Relaxed structures: Fddd Ag2SO4(011) on Fd-3m ZnAl2O4(110)

1 cell of Ag2SO4(011) on 1 of ZnAl2O4(110), with [100] along [1-10]; the film is strained by −0.5% and −1.3% in the plane and +1.7% along its normal. The learned potential PET-MAD placed the film on the substrate, for up to three pairs of terminations. DFT then relaxed up to 6 Å on each side of the interface, with the rest of the substrate held and the rest of the film rigid, and the same atoms of each slab alone.

The interface (20 Ag, 28 Al, 96 O, 10 S and 14 Zn atoms), relaxed in r2SCAN+rVV10:
168
Lattice="5.7 0 0 0 8.0611 0 0 0 53.76" pbc="T T F"
O 2.866 4.608 7.04
O 2.851 1.198 7.524
Al 2.853 3.015 7.571
Zn 2.852 5.989 8.349
O 1.526 2.832 8.798
O 4.173 2.827 8.805
O 1.37 7.19 8.795
O 4.332 7.191 8.797
Al 1.566 0.882 8.865
Al 4.135 0.881 8.87
Zn 5.697 3.913 8.93
O 0.002 0.923 9.856
Al 0.001 7.003 9.998
O 2.848 1.16 10.146
Al 2.848 3.041 10.265
O 2.85 4.896 10.303
O 0 5.151 10.304
Zn 0 1.968 11.569
O 1.558 3.135 11.61
O 4.139 3.135 11.611
Al 1.438 5.068 11.577
Al 4.261 5.068 11.577
O 1.243 6.94 11.582
O 4.456 6.94 11.582
Zn 2.85 7.971 11.648
O 2.85 4.924 12.847
O 0 5.153 12.847
Al 2.85 3.023 13.009
Al 0 7.053 13.009
O 0 0.893 13.171
O 2.85 1.122 13.171
Al 1.425 1.008 14.434
Al 4.275 1.008 14.434
O 1.587 2.908 14.434
O 4.113 2.908 14.434
Zn 0 4.03 14.434
Zn 2.85 6.046 14.434
O 1.263 7.168 14.434
O 4.437 7.168 14.434
O 0 0.893 15.697
O 2.85 1.122 15.697
Al 2.85 3.023 15.859
Al 0 7.053 15.859
O 2.85 4.924 16.021
O 0 5.153 16.021
Zn 2.85 0 17.284
Zn 0 2.015 17.284
O 1.587 3.137 17.284
O 4.113 3.137 17.284
Al 1.425 5.038 17.284
Al 4.275 5.038 17.284
O 1.263 6.939 17.284
O 4.437 6.939 17.284
O 2.85 4.924 18.547
O 0 5.153 18.547
Al 2.85 3.023 18.709
Al 0 7.053 18.709
O 0 0.893 18.871
O 2.85 1.122 18.871
Al 1.425 1.008 20.134
Al 4.275 1.008 20.134
O 1.587 2.908 20.134
O 4.113 2.908 20.134
Zn 0 4.03 20.134
Zn 2.85 6.046 20.134
O 1.263 7.168 20.134
O 4.437 7.168 20.134
O 0 0.893 21.397
O 2.85 1.122 21.397
Al 2.85 3.023 21.559
Al 0 7.053 21.559
O 2.85 4.924 21.721
O 0 5.153 21.721
Zn 0.007 1.981 23.011
O 1.576 3.136 22.987
O 4.133 3.134 22.972
Al 1.431 5.051 22.975
Al 4.278 5.056 22.974
O 1.264 6.951 22.985
O 4.452 6.957 22.979
Zn 2.857 8.057 22.994
O 2.857 4.905 24.217
O 0.008 5.168 24.254
Al 2.864 3.022 24.377
Al 0.027 7.084 24.47
O 2.837 1.163 24.552
O 0.051 0.963 24.698
Zn 5.698 3.962 25.719
O 4.384 7.231 25.723
Al 4.238 0.967 25.837
O 4.179 2.857 25.788
Zn 2.881 6.006 25.805
O 1.353 7.199 25.793
Al 1.514 0.978 25.9
O 1.611 2.975 25.899
O 2.91 1.21 27.122
Al 2.949 3.135 27.172
O 3.384 4.856 27.268
Ag 5.57 5.998 27.333
O 0.051 1.059 27.35
Ag 2.581 7.074 28.207
S 5.588 0.776 28.846
O 2.316 3.165 28.957
O 0.431 4.688 29.049
O 4.789 7.608 29.029
O 4.914 1.94 29.441
O 1.214 0.557 29.457
S 1.663 4.258 29.743
O 2.566 5.424 29.961
Ag 2.985 1.432 30.825
Ag 4.78 5.487 30.818
O 1.321 3.724 31.065
Ag 0.206 1.907 31.757
Ag 1.767 6.434 32.003
O 4.128 3.519 32.188
O 3.86 7.536 32.164
O 2.435 2.173 33.276
O 5.532 6.201 33.278
S 3.27 3.395 33.394
S 4.698 7.423 33.394
O 5.54 0.579 33.51
O 2.431 4.613 33.511
O 4.112 3.289 34.612
O 3.856 7.32 34.612
Ag 1.818 0.514 34.884
Ag 0.45 4.544 34.884
Ag 4.666 1.383 35.922
Ag 3.301 5.414 35.928
O 1.006 2.639 36.196
O 1.262 6.67 36.197
O 2.682 1.309 37.3
O 5.285 5.342 37.297
S 1.848 2.531 37.415
S 0.42 6.564 37.415
O 2.69 3.748 37.532
O 5.281 7.782 37.532
O 1.006 2.428 38.634
O 1.262 6.459 38.634
Ag 4.668 3.683 38.906
Ag 3.3 7.713 38.906
Ag 0.451 0.522 39.949
Ag 1.816 4.552 39.944
O 4.112 1.778 40.218
O 3.857 5.808 40.218
O 2.435 0.451 41.319
O 5.532 4.479 41.321
S 3.27 1.672 41.437
S 4.698 5.701 41.437
O 2.431 2.891 41.554
O 5.54 6.918 41.553
O 4.118 1.569 42.655
O 3.848 5.599 42.653
Ag 0.41 2.915 43.004
Ag 1.857 6.964 43.01
Ag 3.138 3.708 43.954
Ag 4.785 7.734 43.957
O 1.106 1.05 44.289
O 1.139 5.108 44.282
O 5.159 3.739 45.348
O 2.79 7.78 45.405
S 0.333 4.925 45.531
S 1.899 0.897 45.552
O 2.741 2.122 45.723
O 5.174 6.136 45.716
Ag 4.756 1.521 46.345
Ag 3.168 5.535 46.35
O 1.018 0.711 46.714
O 1.201 4.729 46.701

The strained slab of Fddd Ag2SO4(011) alone (20 Ag, 40 O and 10 S atoms), relaxed in r2SCAN+rVV10:
70
Lattice="5.7 0 0 0 8.0611 0 0 0 32" pbc="T T F"
O 1.228 0.582 6.736
O 1.071 4.579 6.712
Ag 4.81 3.736 7.068
Ag 3.202 7.81 7.064
O 2.781 3.17 7.721
O 5.216 7.235 7.736
S 0.386 0.375 7.924
S 1.943 4.398 7.883
O 2.834 5.578 8.03
O 5.232 1.571 8.15
O 1.222 0.163 9.149
O 1.139 4.253 9.14
Ag 3.193 1.581 9.469
Ag 4.816 5.617 9.453
Ag 0.495 2.386 10.448
Ag 1.913 6.383 10.432
O 4.188 3.717 10.762
O 3.919 7.747 10.764
O 2.506 2.389 11.865
O 5.603 6.417 11.867
S 3.341 3.611 11.983
S 4.769 7.639 11.983
O 5.612 0.795 12.099
O 2.502 4.829 12.1
O 4.184 3.505 13.201
O 3.927 7.535 13.201
Ag 1.89 0.73 13.473
Ag 0.522 4.76 13.473
Ag 4.738 1.598 14.512
Ag 3.372 5.63 14.517
O 1.078 2.855 14.786
O 1.333 6.886 14.786
O 2.753 1.525 15.889
O 5.356 5.558 15.886
S 1.919 2.747 16.004
S 0.491 6.78 16.005
O 2.762 3.964 16.121
O 5.352 7.998 16.122
O 1.077 2.644 17.223
O 1.334 6.675 17.223
Ag 4.74 3.899 17.495
Ag 3.372 7.929 17.495
Ag 0.522 0.738 18.538
Ag 1.887 4.768 18.533
O 4.183 1.994 18.807
O 3.928 6.024 18.807
O 2.506 0.666 19.908
O 5.603 4.694 19.91
S 3.341 1.888 20.026
S 4.769 5.916 20.026
O 2.502 3.106 20.143
O 5.612 7.133 20.142
O 4.189 1.784 21.244
O 3.919 5.815 21.243
Ag 0.481 3.131 21.593
Ag 1.929 7.18 21.599
Ag 3.21 3.923 22.544
Ag 4.857 7.95 22.546
O 1.178 1.265 22.878
O 1.211 5.324 22.871
O 5.23 3.954 23.938
O 2.862 7.996 23.994
S 1.971 1.113 24.141
S 0.405 5.141 24.12
O 2.812 2.337 24.312
O 5.246 6.351 24.305
Ag 4.827 1.737 24.934
Ag 3.239 5.75 24.939
O 1.09 0.926 25.303
O 1.272 4.945 25.291
